Relaxed point defects in PdIn (Pm-3m)

Each is one defect in a periodic cell, named by the atoms that it adds and removes. Nearby atoms may have rearranged, and its site needn't be the most stable one. Unless it was free, the lattice is the bulk crystal's, which may come from another functional.

One Pd vacancy (In27Pd26), relaxed in r2SCAN:
53
Lattice="9.8018 0 0 0 9.8018 0 0 0 9.8018" pbc="T T T"
Pd 3.306 0 0
Pd 6.496 0 0
Pd 3.229 3.229 0
Pd 6.573 3.229 0
Pd 0 3.306 0
Pd 0 6.496 0
Pd 3.229 6.573 0
Pd 6.573 6.573 0
In 1.593 1.593 1.593
In 8.209 1.593 1.593
In 4.901 4.901 1.594
In 1.593 8.209 1.593
In 8.209 8.209 1.593
In 4.901 1.65 1.65
In 1.65 4.901 1.65
In 8.152 4.901 1.65
In 4.901 8.152 1.65
Pd 3.229 0 3.229
Pd 6.573 0 3.229
Pd 0 3.229 3.229
Pd 0 6.573 3.229
Pd 0 0 3.306
Pd 3.28 3.28 3.28
Pd 6.522 3.28 3.28
Pd 3.28 6.522 3.28
Pd 6.522 6.522 3.28
In 4.901 1.594 4.901
In 1.65 1.65 4.901
In 8.152 1.65 4.901
In 1.594 4.901 4.901
In 4.901 4.901 4.901
In 8.208 4.901 4.901
In 1.65 8.152 4.901
In 4.901 8.208 4.901
In 8.152 8.152 4.901
Pd 0 0 6.496
Pd 3.28 3.28 6.522
Pd 6.522 3.28 6.522
Pd 3.28 6.522 6.522
Pd 6.522 6.522 6.522
Pd 3.229 0 6.573
Pd 6.573 0 6.573
Pd 0 3.229 6.573
Pd 0 6.573 6.573
In 1.593 1.593 8.209
In 8.209 1.593 8.209
In 4.901 1.65 8.152
In 1.65 4.901 8.152
In 4.901 4.901 8.208
In 8.152 4.901 8.152
In 1.593 8.209 8.209
In 4.901 8.152 8.152
In 8.209 8.209 8.209
